Relaxed structures: Pm-3m YB6(111) on R-3m Al4C3(0001)

1 cell of YB6(111) on 3 of Al4C3(0001), with [1-10] along [10-10]; the film is strained by −0.2% and −0.2% in the plane and +0.3% along its normal. The learned potential PET-MAD placed the film on the substrate, for up to three pairs of terminations. DFT then relaxed up to 6 Å on each side of the interface, with the rest of the substrate held and the rest of the film rigid, and the same atoms of each slab alone.

The interface (36 Al, 30 B, 27 C and 5 Y atoms), relaxed in r2SCAN+rVV10:
98
Lattice="0 5.7685 0 -4.9956 -2.8842 0 0 0 50.4" pbc="T T F"
Al -3.332 1.918 7.695
Al -0.002 1.918 7.695
Al -1.667 4.802 7.695
C -3.332 -0.005 7.932
C -1.667 2.879 7.932
C -0.002 5.763 7.932
Al -3.329 -0.004 9.874
Al -4.994 2.881 9.874
Al -1.663 2.881 9.874
C -3.33 1.919 10.881
C 0 1.919 10.881
C -1.665 4.804 10.881
Al -4.994 0.957 11.862
Al -1.664 0.957 11.862
Al -3.329 3.841 11.862
C -3.33 -1.923 13.771
C -1.665 0.961 13.771
C 0 3.846 13.771
Al -1.665 -0.961 14.108
Al -3.33 1.923 14.108
Al 0 1.923 14.108
Al -3.33 -1.923 15.927
Al -1.665 0.961 15.927
Al 0 3.846 15.927
C -1.665 -0.961 16.264
C -3.33 1.923 16.264
C 0 1.923 16.264
Al -1.665 -0.961 18.176
Al -3.33 1.923 18.176
Al 0 1.923 18.176
C -3.33 -1.923 19.167
C -1.665 0.961 19.167
C 0 3.846 19.167
Al -3.33 0 20.159
Al 0 0 20.159
Al -1.665 2.884 20.159
C -3.33 0 22.071
C 0 0 22.071
C -1.665 2.884 22.071
Al -3.33 -1.923 22.408
Al -1.665 0.961 22.408
Al 0 3.846 22.408
Al -3.33 0 24.226
Al 0 0 24.226
Al -1.665 2.884 24.226
C -3.33 -1.923 24.564
C -1.665 0.961 24.564
C 0 3.846 24.564
Al -3.304 -1.893 26.482
Al -1.637 0.939 26.475
Al -0.031 3.857 26.475
C -3.312 -0.016 27.473
C -0.004 0.011 27.468
C -1.645 2.907 27.464
Al -3.313 1.905 28.39
Al -4.991 -0.931 28.464
Al -1.642 -0.931 28.547
C -3.293 1.914 30.268
C -4.995 -0.915 30.359
C -1.583 4.834 30.545
Al -4.856 2.925 30.641
Al -1.712 2.871 30.657
Al -3.302 0.072 30.843
B -0.168 1.889 32.05
B -3.951 -1.885 32.903
B -3.853 -0.297 32.975
Y -1.17 4.766 33.136
B -1.557 1.9 33.178
B -3.062 2.698 33.533
B -3.018 0.959 33.569
B -1.75 1.029 34.817
B -1.793 2.741 34.808
B -3.262 1.863 35.024
Y -3.981 -1.033 35.514
B -1.117 -0.13 35.817
B -1.142 3.897 35.807
B -4.605 1.862 35.942
B -0.204 3.874 37.295
B -1.703 4.758 37.258
B -0.197 5.621 37.301
Y -2.362 1.866 37.792
B -4.526 -1.884 38.246
B -3.024 -1.02 38.247
B -4.524 -0.151 38.246
B -3.52 -1.896 39.656
B -3.518 -0.142 39.655
B -0.043 1.869 39.655
Y -0.696 4.75 40.103
B -2.854 1.004 40.596
B -1.367 1.867 40.596
B -2.858 2.725 40.596
B -1.863 1.015 42.051
B -3.345 1.864 42.05
B -1.869 2.721 42.052
Y -4.03 -1.018 42.198
B -1.151 -0.216 42.781
B -4.765 1.86 42.786
B -1.159 3.953 42.785

The strained slab of Pm-3m YB6(111) alone (30 B and 5 Y atoms), relaxed in r2SCAN+rVV10:
35
Lattice="0 5.7685 0 -4.9956 -2.8842 0 0 0 23.04" pbc="T T F"
B -3.503 -1.78 6.423
B -4.893 -0.975 6.425
B -3.5 -0.174 6.426
Y -0.644 4.787 7.026
B -2.798 1.047 7.208
B -1.305 1.909 7.209
B -2.8 2.77 7.207
B -1.8 1.04 8.657
B -3.305 1.909 8.655
B -1.801 2.778 8.654
Y -3.966 -0.973 9.185
B -1.145 -0.102 9.623
B -4.623 1.906 9.621
B -1.143 3.917 9.619
B -0.136 3.917 11.039
B -1.645 4.787 11.04
B -0.139 5.655 11.04
Y -2.308 1.9 11.529
B -4.472 -1.85 11.982
B -2.971 -0.986 11.984
B -4.471 -0.117 11.982
B -3.467 -1.862 13.392
B -4.985 -0.981 13.391
B -3.465 -0.108 13.392
Y -0.643 4.784 13.839
B -2.801 1.038 14.332
B -1.313 1.901 14.332
B -2.804 2.759 14.332
B -1.809 1.049 15.787
B -3.292 1.898 15.787
B -1.816 2.755 15.788
Y -3.977 -0.984 15.934
B -1.098 -0.182 16.518
B -4.712 1.895 16.523
B -1.106 3.987 16.521
